Relaxed crystal structures

Mg3PdPt2 (P4/mmm), relaxed in r2SCAN:
{"group": "P4/mmm", "cell": {"a": 2.999, "c": 10.349}, "sites": [["Pd", "1a", 0, 0, 0], ["Pt", "2g", 0, 0, 0.3326], ["Mg", "2h", 0.5, 0.5, 0.1678], ["Mg", "1d", 0.5, 0.5, 0.5]]}

Mg4PdPt3 (P4/mmm), relaxed in r2SCAN:
{"group": "P4/mmm", "cell": {"a": 5.98, "c": 3.468}, "sites": [["Pd", "1a", 0, 0, 0], ["Pt", "1c", 0.5, 0.5, 0], ["Pt", "2f", 0, 0.5, 0], ["Mg", "4k", 0.2512, 0.2512, 0.5]]}
